Relaxed structures from a DFT study of a Si dangling bond (backed by three C) near the interface of SiO2 on 4H-SiC(1-100)

They can include metastable forms and reference structures, such as a clean host or a free molecule. Learned potentials proposed many of the starting structures, and made any amorphous part.

A periodic cell (C80H3O69Si112, charge -1), relaxed in r2SCAN:
264
Lattice="12.3112 0 0 0 10.0772 0 -0.1149 0.7693 25.09" pbc="T T T"
Si 7.629 5.168 0.184
Si 4.535 5.28 0.172
C 7.767 7.073 0.203
C 1.496 7.186 0.236
C 4.612 7.194 0.152
H 3.042 10.032 0.172
Si 10.755 5.146 0.35
Si 1.485 5.295 0.314
C 10.748 7.038 0.37
C 6.081 4.579 1.049
Si 6.102 2.694 1.138
Si 3.034 2.785 1.122
C 9.158 4.543 1.125
Si 3.062 7.765 1.131
Si 6.169 7.774 1.056
Si 9.191 2.699 1.226
Si 12.301 2.653 1.159
C -0.005 4.539 1.173
C 3.041 4.679 1.182
Si 9.22 7.761 1.198
Si 12.287 7.763 1.184
C 3.05 9.633 1.196
C 12.241 9.642 1.19
C 6.173 9.658 1.158
C 9.198 9.656 1.176
Si 1.506 0.197 2.043
Si 4.599 0.206 2.024
C 1.535 2.09 2.029
C 4.557 2.105 2.002
Si 7.67 0.192 2.091
Si 10.729 0.189 2.095
C 7.639 2.089 2.066
C 10.749 2.084 2.069
Si 6.116 5.22 2.877
Si 9.185 5.215 2.917
Si 3.051 5.253 2.949
C 3.059 7.141 2.916
C 6.154 7.119 2.851
C 9.212 7.111 2.946
C 12.291 7.105 2.94
Si 12.288 5.204 2.95
Si 1.519 2.709 3.819
Si 4.576 2.712 3.801
Si 7.656 2.708 3.831
Si 10.746 2.706 3.836
C 1.517 4.599 3.839
C 4.591 4.603 3.804
C 7.649 4.596 3.799
C 10.732 4.593 3.813
Si 1.519 7.75 3.827
Si 7.669 7.738 3.814
Si 10.752 7.735 3.838
Si 4.608 7.755 3.787
C 1.506 9.638 3.819
C 4.6 9.643 3.802
C 7.673 9.626 3.843
C 10.741 9.624 3.848
Si 3.053 0.186 4.704
Si 6.128 0.188 4.713
Si 9.208 0.183 4.735
Si 12.284 0.186 4.723
C 3.049 2.083 4.699
C 6.117 2.083 4.69
C 9.205 2.082 4.714
C 12.286 2.084 4.707
Si 1.51 5.228 5.62
Si 4.592 5.229 5.588
Si 7.661 5.227 5.59
Si 10.739 5.227 5.599
C 1.516 7.123 5.605
C 4.601 7.125 5.57
C 7.67 7.12 5.587
C 10.749 7.118 5.605
Si 3.046 2.706 6.478
Si 6.125 2.704 6.466
Si 9.21 2.706 6.496
Si 12.28 2.708 6.488
C 3.055 4.597 6.494
C 6.123 4.593 6.465
C 9.206 4.596 6.48
C 12.271 4.598 6.495
Si -0.028 7.745 6.505
Si 3.062 7.744 6.489
Si 6.135 7.747 6.48
Si 9.21 7.746 6.493
C -0.029 9.633 6.49
C 3.051 9.633 6.477
C 6.132 9.634 6.479
C 9.215 9.633 6.497
C 4.59 2.079 7.33
C 1.499 2.082 7.357
C 7.666 2.081 7.353
C 10.752 2.089 7.394
Si 1.509 10.262 7.379
Si 4.591 10.259 7.369
Si 7.673 10.263 7.377
Si 10.752 10.266 7.396
Si 6.122 5.225 8.242
C 6.144 7.116 8.244
Si 3.057 5.224 8.29
Si 9.208 5.229 8.268
Si 12.264 5.227 8.286
C -0.036 7.119 8.283
C 3.064 7.118 8.27
C 9.212 7.121 8.264
Si 1.493 2.696 9.137
Si 4.594 2.701 9.095
Si 7.66 2.705 9.131
C 1.49 4.587 9.149
C 7.657 4.594 9.098
C 1.504 9.633 9.146
C 4.598 9.615 9.126
C 7.681 9.634 9.137
Si 10.753 2.712 9.192
C 4.609 4.593 9.17
C 10.728 4.604 9.208
Si 1.516 7.75 9.157
Si 4.623 7.735 9.156
Si 10.733 7.75 9.184
Si 7.676 7.753 9.156
C 10.757 9.638 9.17
C 3.052 2.043 9.915
C 6.112 2.067 9.96
C 9.198 2.078 10.021
Si 3.069 10.222 10.041
Si 6.123 10.259 10.026
Si 9.214 10.27 10.048
C -0.014 2.098 10.108
Si -0.018 10.269 10.082
Si 1.486 5.239 10.921
Si 7.646 5.237 10.851
C 1.516 7.126 10.928
C 4.665 7.114 10.938
C 7.684 7.133 10.934
Si 4.647 5.22 10.995
Si 10.718 5.257 11.021
C 10.715 7.15 10.988
Si 3.058 2.693 11.618
Si 6.045 2.661 11.721
C 3.027 4.59 11.745
Si 9.205 2.68 11.798
C 9.123 4.559 11.775
Si 3.109 7.716 11.786
Si -0.026 7.769 11.805
Si 6.176 7.819 11.839
C 3.066 9.567 11.789
C 6.149 9.673 11.766
C 9.225 9.693 11.835
Si -0.007 2.751 11.933
C 6.211 4.548 11.858
C -0.047 4.648 11.927
Si 9.178 7.818 11.871
C -0.022 9.629 11.874
C 1.618 2.047 12.648
C 4.517 2.105 12.584
C 7.601 2.11 12.63
C 10.736 2.085 12.716
Si 1.581 10.217 12.675
Si 7.636 10.319 12.671
Si 10.763 10.288 12.785
Si 4.592 10.204 12.897
O 8.699 4.937 13.15
O 3.263 6.922 13.233
O 12.238 7.107 13.309
Si 7.151 4.44 13.517
Si 2.983 5.33 13.453
O 6.41 7.467 13.46
O 8.994 7.553 13.505
Si 0.079 5.51 13.609
H 10.664 2.475 13.742
O 7.315 2.831 13.886
O 2.128 2.511 13.954
Si 3.78 2.764 14.115
O 1.552 5.239 14.201
O 1.646 9.712 14.215
O 7.651 9.712 14.193
O 3.994 4.406 14.337
Si 7.669 8.085 14.328
O 10.825 9.819 14.363
O 11.372 5.102 14.799
O 6.652 5.107 14.871
O 4.204 2.103 15.505
O 2.788 7.75 15.741
Si 1.756 9.008 15.651
O 7.666 7.802 15.928
Si 11.193 9.412 15.888
O 0.236 8.517 15.991
Si 11.327 4.699 16.36
Si 6.105 5.171 16.382
O 5.085 6.431 16.45
O 11.01 3.113 16.459
O 9.961 8.687 16.617
O 2.277 10.114 16.736
O 11.515 0.629 16.79
Si 3.992 7.547 16.815
Si 4.19 2.862 16.922
O 5.479 3.809 16.994
O 2.951 3.89 17.099
O 0.438 4.95 17.137
O 10.118 5.471 17.09
O 4.625 9.043 17.106
Si 8.506 8.355 17.232
O 7.414 5.284 17.281
Si 11.697 2.045 17.46
O 0.933 2.442 17.71
Si 3.58 10.17 17.707
Si 1.526 3.948 17.828
O 4.152 1.595 17.947
Si 8.795 5.549 18.015
O 7.771 9.643 17.956
O 3.261 7.11 18.208
O 8.675 7.157 18.355
O 11.034 2.149 18.928
O 8.898 4.377 19.158
O 3.168 9.607 19.181
O 1.798 4.351 19.371
Si 3.329 8.029 19.54
Si 8.015 10.211 19.488
O 9.59 9.805 19.617
O 7.887 1.795 19.775
O 4.808 7.794 20.148
Si 8.56 3.256 20.312
O 11.692 8.166 20.344
Si 11.28 2.167 20.528
O 2.083 7.609 20.461
O 7.014 9.325 20.469
Si 10.671 9.384 20.737
Si 1.201 4.348 20.869
O 11.539 0.648 21.044
O 0.197 3.089 21.018
O 9.903 2.793 21.1
O 0.383 5.744 21.067
Si 0.611 7.352 21.065
Si 6.107 8.076 21.06
O 6.93 6.681 21.23
O 7.78 4.184 21.434
O 2.436 4.152 21.938
O 9.676 8.985 21.94
Si 7.798 5.654 22.154
O 9.239 6.434 22.341
O 5.497 8.344 22.53
O 0.621 7.907 22.571
Si 9.377 7.898 23.064
O 2.94 8.967 23.112
Si 2.744 4.512 23.486
Si 1.409 8.795 23.645
Si 4.478 8.93 23.614
O 4.096 5.423 23.749
O 7.311 5.477 23.706
O 0.774 10.31 23.683
O 4.967 10.497 23.737
O 7.648 0.902 23.857
O 10.497 0.874 23.888
O 1.459 5.426 23.902
O 8.001 8.247 23.9
H 10.698 5.499 24.029
O 10.655 8.128 24.041
Si 11.987 1.041 24.565
Si 6.174 1.119 24.556
Si 9.073 1.208 24.6
O 2.861 3.265 24.562
O 5.962 2.729 24.745
O -0.09 2.661 24.765
O 9.083 2.83 24.811

A periodic cell (C80H3O69Si112, net moment 1 μB), relaxed in r2SCAN:
264
Lattice="12.3112 0 0 0 10.0772 0 -0.1149 0.7693 25.09" pbc="T T T"
Si 7.629 5.17 0.185
Si 4.535 5.282 0.171
C 7.766 7.075 0.203
C 1.496 7.186 0.236
C 4.611 7.196 0.152
H 3.041 10.034 0.172
Si 10.756 5.148 0.348
Si 1.486 5.296 0.311
C 10.748 7.04 0.37
Si 6.102 2.696 1.136
Si 3.033 2.787 1.121
C 9.159 4.546 1.127
C 6.081 4.58 1.051
Si 3.062 7.767 1.127
Si 6.168 7.777 1.052
Si 9.191 2.701 1.224
Si 12.301 2.655 1.157
C -0.004 4.541 1.173
C 3.041 4.681 1.182
Si 9.219 7.763 1.196
Si 12.287 7.765 1.181
C 3.049 9.635 1.196
C 12.24 9.643 1.191
C 6.173 9.66 1.158
C 9.198 9.658 1.177
Si 1.504 0.199 2.04
Si 4.598 0.208 2.021
C 1.534 2.092 2.03
C 4.557 2.107 2.004
Si 7.67 0.194 2.088
Si 10.729 0.191 2.094
C 7.639 2.091 2.067
C 10.749 2.086 2.071
Si 6.115 5.222 2.874
Si 9.186 5.217 2.914
Si 12.288 5.206 2.947
Si 3.05 5.255 2.946
C 3.059 7.143 2.917
C 6.153 7.122 2.852
C 9.212 7.113 2.947
C 12.291 7.107 2.942
Si 1.518 2.711 3.815
Si 4.576 2.715 3.797
Si 7.656 2.711 3.828
Si 10.746 2.708 3.833
C 1.516 4.601 3.841
C 4.59 4.605 3.805
C 7.649 4.599 3.8
C 10.732 4.596 3.815
Si 7.668 7.74 3.81
Si 10.752 7.737 3.835
Si 1.518 7.752 3.823
Si 4.607 7.757 3.782
C 1.504 9.64 3.82
C 4.6 9.646 3.803
C 7.673 9.629 3.845
C 10.74 9.626 3.852
Si 3.052 0.189 4.698
Si 6.128 0.192 4.707
Si 9.207 0.186 4.733
Si 12.284 0.189 4.721
C 3.048 2.085 4.7
C 6.116 2.085 4.691
C 9.204 2.084 4.717
C 12.286 2.087 4.71
Si 1.508 5.231 5.616
Si 4.591 5.232 5.583
Si 7.661 5.231 5.585
Si 10.739 5.23 5.596
C 1.514 7.126 5.607
C 4.6 7.129 5.571
C 7.67 7.123 5.589
C 10.748 7.12 5.609
Si 3.044 2.71 6.472
Si 6.126 2.709 6.46
Si 9.21 2.71 6.492
Si 12.278 2.711 6.485
C 3.054 4.601 6.495
C 6.122 4.596 6.465
C 9.206 4.599 6.482
C 12.27 4.601 6.498
Si -0.029 7.747 6.503
Si 3.061 7.747 6.482
Si 6.135 7.75 6.473
Si 9.209 7.748 6.491
C -0.03 9.635 6.497
C 3.049 9.636 6.479
C 6.133 9.637 6.481
C 9.214 9.636 6.503
C 4.589 2.082 7.33
C 1.498 2.084 7.36
C 7.665 2.085 7.355
C 10.751 2.093 7.398
Si 1.507 10.267 7.375
Si 4.59 10.264 7.356
Si 7.673 10.268 7.372
Si 10.752 10.27 7.397
Si 6.123 5.229 8.236
C 6.144 7.121 8.245
Si 3.054 5.227 8.283
Si 9.209 5.232 8.264
Si 12.262 5.23 8.283
C -0.037 7.123 8.289
C 3.062 7.122 8.271
C 9.211 7.126 8.269
Si 1.487 2.702 9.131
Si 4.593 2.709 9.084
Si 7.665 2.712 9.124
C 7.656 4.599 9.1
Si 4.622 7.736 9.145
C 4.597 9.62 9.125
C 7.681 9.637 9.145
Si 10.752 2.717 9.189
C 1.49 4.592 9.152
C 4.608 4.598 9.17
C 10.728 4.609 9.213
Si 1.514 7.747 9.156
Si 7.675 7.753 9.154
Si 10.731 7.753 9.187
C 1.501 9.634 9.155
C 10.757 9.642 9.178
C 3.052 2.05 9.917
C 6.111 2.074 9.962
C 9.196 2.083 10.026
Si 3.061 10.232 10.01
Si 6.129 10.269 9.997
C -0.015 2.102 10.113
Si -0.023 10.275 10.088
Si 9.216 10.277 10.051
Si 7.648 5.239 10.848
Si 1.482 5.239 10.921
C 1.517 7.13 10.935
C 4.663 7.117 10.933
C 7.68 7.137 10.94
Si 4.647 5.223 10.985
Si 10.719 5.261 11.022
C 10.711 7.154 10.997
Si 3.034 2.705 11.614
Si 6.069 2.682 11.714
C 3.032 4.592 11.749
Si 9.21 2.689 11.799
C 9.122 4.565 11.779
Si 3.109 7.697 11.781
Si -0.03 7.767 11.815
Si 6.173 7.803 11.837
C 3.066 9.567 11.795
C 6.145 9.675 11.765
C 9.22 9.697 11.843
Si -0.015 2.757 11.932
C 6.208 4.555 11.861
C -0.046 4.653 11.932
Si 9.175 7.82 11.881
C -0.02 9.63 11.887
C 4.517 2.101 12.589
C 7.603 2.119 12.636
Si 4.59 10.288 12.639
C 1.612 2.05 12.653
C 10.734 2.09 12.722
Si 1.566 10.223 12.695
Si 7.649 10.331 12.681
Si 10.761 10.294 12.796
O 8.699 4.947 13.152
O 3.279 6.926 13.236
O 12.24 7.108 13.318
Si 7.155 4.452 13.526
Si 2.987 5.335 13.458
O 6.378 7.496 13.467
O 8.97 7.565 13.514
Si 0.079 5.509 13.62
H 10.665 2.482 13.747
O 7.307 2.839 13.889
O 2.123 2.522 13.954
Si 3.767 2.772 14.13
O 1.56 5.246 14.202
O 1.722 9.716 14.226
O 7.607 9.721 14.197
O 4.003 4.401 14.331
Si 7.651 8.091 14.343
O 10.819 9.827 14.369
O 11.376 5.092 14.804
O 6.649 5.127 14.869
O 4.206 2.069 15.491
O 2.79 7.738 15.744
Si 1.757 8.996 15.669
O 7.645 7.809 15.936
Si 11.184 9.407 15.897
O 0.232 8.515 15.964
Si 11.331 4.684 16.369
Si 6.109 5.161 16.389
O 11.016 3.096 16.455
O 5.074 6.41 16.459
O 9.951 8.67 16.605
O 11.513 0.614 16.805
Si 3.986 7.527 16.833
O 2.275 10.095 16.756
Si 4.198 2.835 16.92
O 5.487 3.782 16.961
O 2.954 3.858 17.084
O 0.449 4.932 17.133
O 10.122 5.456 17.094
O 4.622 9.027 17.096
Si 8.501 8.35 17.244
O 7.419 5.268 17.28
Si 11.696 2.035 17.471
O 0.936 2.424 17.712
Si 3.584 10.149 17.726
Si 1.533 3.928 17.831
O 4.169 1.572 17.94
Si 8.798 5.535 18.024
O 7.771 9.639 17.961
O 3.25 7.101 18.22
O 8.673 7.145 18.353
O 11.031 2.149 18.933
O 8.898 4.367 19.163
O 3.184 9.592 19.197
O 1.812 4.338 19.368
Si 8.02 10.205 19.497
Si 3.335 8.012 19.561
O 9.595 9.793 19.612
O 7.893 1.788 19.783
O 4.82 7.773 20.144
Si 8.564 3.247 20.324
O 11.696 8.157 20.343
Si 11.285 2.161 20.534
O 2.089 7.601 20.478
O 7.017 9.316 20.471
Si 10.676 9.375 20.737
Si 1.21 4.341 20.868
O 0.207 3.08 21.014
O 11.543 10.717 21.041
O 9.909 2.787 21.109
O 0.388 5.735 21.06
Si 0.611 7.342 21.071
Si 6.113 8.067 21.064
O 6.938 6.675 21.234
O 7.785 4.177 21.442
O 2.443 4.149 21.937
O 9.677 8.981 21.938
Si 7.804 5.648 22.16
O 9.244 6.429 22.348
O 5.494 8.341 22.527
O 0.615 7.9 22.575
Si 9.377 7.897 23.065
O 2.938 8.965 23.11
Si 2.747 4.511 23.486
Si 1.407 8.794 23.643
Si 4.476 8.93 23.611
O 7.312 5.473 23.711
O 0.772 10.309 23.683
O 4.967 10.496 23.736
O 4.098 5.422 23.75
O 7.648 0.903 23.856
O 10.497 0.875 23.887
O 1.461 5.425 23.901
O 8.001 8.247 23.9
H 10.699 5.498 24.029
O 10.654 8.133 24.043
Si 11.986 1.042 24.562
Si 6.173 1.121 24.553
Si 9.073 1.21 24.598
O 2.862 3.264 24.563
O 5.961 2.731 24.746
O -0.089 2.661 24.765
O 9.083 2.832 24.812

A periodic cell (C80H3O69Si112, charge +1), relaxed in r2SCAN:
264
Lattice="12.3112 0 0 0 10.0772 0 -0.1149 0.7693 25.09" pbc="T T T"
Si 7.629 5.172 0.185
Si 4.535 5.284 0.169
C 7.766 7.077 0.202
C 1.496 7.187 0.237
C 4.611 7.197 0.152
H 3.04 10.036 0.172
Si 10.756 5.149 0.346
Si 1.486 5.297 0.308
C 10.748 7.041 0.371
Si 6.168 7.779 1.048
Si 6.102 2.699 1.134
Si 3.033 2.789 1.119
C 9.159 4.548 1.128
C 6.081 4.583 1.053
Si 3.061 7.768 1.124
Si 9.191 2.704 1.223
Si 12.301 2.657 1.155
C -0.004 4.542 1.173
C 3.041 4.682 1.183
Si 9.219 7.765 1.194
Si 12.287 7.766 1.179
C 3.048 9.637 1.197
C 12.24 9.645 1.191
C 6.172 9.662 1.158
C 9.198 9.66 1.177
Si 1.503 0.202 2.036
Si 4.598 0.211 2.016
C 1.534 2.094 2.031
C 4.557 2.108 2.005
Si 7.67 0.197 2.084
Si 10.729 0.193 2.091
C 7.639 2.093 2.068
C 10.749 2.087 2.072
Si 6.115 5.224 2.871
Si 9.186 5.219 2.911
Si 12.288 5.208 2.943
Si 3.05 5.258 2.942
C 3.058 7.146 2.918
C 6.153 7.124 2.853
C 9.212 7.116 2.948
C 12.29 7.109 2.943
Si 1.517 2.714 3.811
Si 4.575 2.718 3.793
Si 7.656 2.714 3.824
Si 10.746 2.711 3.83
C 1.516 4.604 3.842
C 4.59 4.608 3.806
C 7.649 4.601 3.801
C 10.732 4.598 3.817
Si 7.668 7.743 3.806
Si 10.752 7.739 3.832
Si 1.517 7.754 3.819
Si 4.607 7.76 3.777
C 1.503 9.642 3.822
C 4.599 9.648 3.804
C 7.673 9.631 3.846
C 10.74 9.628 3.854
Si 3.051 0.192 4.691
Si 6.128 0.195 4.7
Si 9.207 0.19 4.729
Si 12.283 0.192 4.718
C 3.048 2.088 4.701
C 6.116 2.088 4.692
C 9.204 2.087 4.719
C 12.285 2.089 4.712
Si 1.507 5.234 5.611
Si 4.591 5.235 5.578
Si 7.662 5.234 5.58
Si 10.739 5.232 5.592
C 1.513 7.128 5.609
C 4.6 7.132 5.573
C 7.67 7.126 5.59
C 10.748 7.123 5.612
Si 3.043 2.714 6.466
Si 6.127 2.713 6.454
Si 9.212 2.714 6.487
Si 12.276 2.715 6.48
C 3.054 4.604 6.496
C 6.122 4.6 6.466
C 9.206 4.603 6.484
C 12.27 4.604 6.5
Si -0.03 7.749 6.5
Si 3.059 7.748 6.476
Si 9.209 7.75 6.488
Si 6.136 7.752 6.467
C -0.031 9.637 6.502
C 3.047 9.638 6.48
C 6.134 9.64 6.482
C 9.214 9.638 6.509
C 4.589 2.086 7.33
Si 4.59 10.269 7.34
C 1.497 2.087 7.362
C 7.665 2.088 7.357
C 10.751 2.096 7.402
Si 1.505 10.271 7.367
Si 7.673 10.273 7.365
Si 10.751 10.275 7.397
Si 6.125 5.232 8.229
C 6.145 7.125 8.246
Si 3.052 5.23 8.277
Si 9.211 5.236 8.26
Si 12.26 5.233 8.28
C -0.039 7.126 8.294
C 3.061 7.125 8.272
C 9.211 7.129 8.274
Si 1.479 2.709 9.123
Si 4.594 2.719 9.074
Si 7.672 2.719 9.117
C 7.656 4.604 9.102
Si 4.621 7.732 9.136
C 4.596 9.624 9.123
Si 10.751 2.723 9.187
C 1.489 4.597 9.155
C 4.608 4.602 9.169
C 10.727 4.614 9.217
Si 1.512 7.742 9.155
Si 7.676 7.749 9.152
Si 10.73 7.755 9.19
C 1.494 9.632 9.164
C 7.685 9.637 9.153
C 10.756 9.645 9.186
C 3.052 2.057 9.919
C 6.111 2.08 9.963
C 9.196 2.088 10.031
Si 3.05 10.245 9.967
Si 6.137 10.28 9.96
C -0.015 2.106 10.118
Si -0.029 10.28 10.095
Si 9.22 10.284 10.056
Si 7.652 5.242 10.846
Si 1.476 5.239 10.921
C 1.519 7.132 10.942
C 4.662 7.116 10.93
C 7.678 7.141 10.946
Si 4.648 5.221 10.977
Si 10.719 5.266 11.024
C 10.709 7.159 11.006
Si 3.005 2.72 11.609
Si 6.099 2.704 11.707
Si 9.216 2.697 11.802
C 3.035 4.592 11.752
C 9.122 4.571 11.783
Si 3.111 7.671 11.781
Si -0.033 7.766 11.825
Si 6.168 7.779 11.839
C 3.064 9.557 11.82
C 6.14 9.672 11.778
Si -0.025 2.764 11.933
C 6.207 4.562 11.865
C -0.045 4.656 11.938
Si 9.172 7.822 11.89
C -0.02 9.63 11.897
C 9.215 9.701 11.851
Si 4.58 10.377 12.342
C 4.521 2.089 12.592
C 7.608 2.128 12.643
C 1.606 2.052 12.657
C 10.733 2.094 12.729
Si 1.548 10.231 12.718
Si 7.663 10.346 12.697
Si 10.758 10.298 12.81
O 8.699 4.954 13.155
O 3.292 6.92 13.241
O 12.246 7.107 13.326
Si 7.158 4.463 13.538
Si 2.991 5.329 13.465
O 6.361 7.515 13.471
O 8.956 7.572 13.521
Si 0.079 5.508 13.633
H 10.666 2.488 13.754
O 7.297 2.845 13.891
O 2.117 2.522 13.956
Si 3.75 2.764 14.15
O 1.566 5.241 14.204
O 1.762 9.716 14.234
O 7.578 9.727 14.201
O 4.013 4.382 14.318
Si 7.642 8.093 14.358
O 10.816 9.831 14.376
O 11.378 5.084 14.81
O 6.642 5.142 14.869
O 4.214 2.042 15.486
O 2.79 7.729 15.746
Si 1.758 8.987 15.686
O 7.63 7.813 15.945
Si 11.177 9.403 15.908
O 0.229 8.514 15.95
Si 11.334 4.673 16.38
Si 6.111 5.156 16.399
O 11.021 3.084 16.452
O 5.065 6.394 16.466
O 9.941 8.657 16.595
O 11.509 0.603 16.817
Si 3.98 7.513 16.848
O 2.276 10.086 16.768
Si 4.205 2.817 16.925
O 5.493 3.763 16.941
O 2.956 3.833 17.07
O 0.458 4.919 17.129
O 10.125 5.447 17.1
O 4.619 9.015 17.093
O 7.425 5.259 17.279
Si 8.497 8.345 17.258
Si 11.694 2.028 17.481
O 0.937 2.411 17.711
Si 3.587 10.133 17.741
Si 1.538 3.913 17.834
O 4.18 1.555 17.939
Si 8.802 5.525 18.034
O 7.77 9.637 17.966
O 3.241 7.095 18.229
O 8.671 7.136 18.356
O 11.029 2.151 18.938
O 8.898 4.358 19.169
O 3.19 9.581 19.208
O 1.824 4.326 19.366
Si 8.024 10.201 19.507
Si 3.338 8 19.577
O 9.599 9.783 19.608
O 7.898 1.781 19.791
O 4.829 7.76 20.14
Si 8.568 3.24 20.336
O 11.7 8.15 20.341
Si 11.289 2.157 20.541
O 2.094 7.594 20.493
O 7.02 9.309 20.474
Si 10.68 9.369 20.737
Si 1.216 4.334 20.867
O 0.215 3.073 21.011
O 11.547 10.711 21.039
O 9.914 2.783 21.118
O 0.392 5.727 21.054
Si 0.61 7.334 21.075
Si 6.118 8.06 21.068
O 6.943 6.669 21.237
O 7.788 4.171 21.45
O 2.449 4.146 21.937
O 9.678 8.978 21.936
Si 7.807 5.643 22.165
O 9.246 6.426 22.355
O 5.49 8.336 22.526
O 0.61 7.894 22.579
Si 9.378 7.896 23.065
O 2.936 8.963 23.11
Si 2.75 4.509 23.484
Si 1.405 8.793 23.64
Si 4.474 8.93 23.608
O 7.312 5.471 23.715
O 0.772 10.308 23.683
O 4.966 10.496 23.736
O 4.1 5.421 23.752
O 7.648 0.905 23.856
O 10.497 0.876 23.886
O 1.463 5.423 23.901
O 8 8.249 23.901
H 10.7 5.496 24.028
O 10.653 8.136 24.045
Si 6.172 1.122 24.549
Si 11.986 1.043 24.559
Si 9.072 1.212 24.595
O 2.863 3.264 24.565
O 5.96 2.732 24.746
O -0.089 2.662 24.766
O 9.083 2.834 24.812
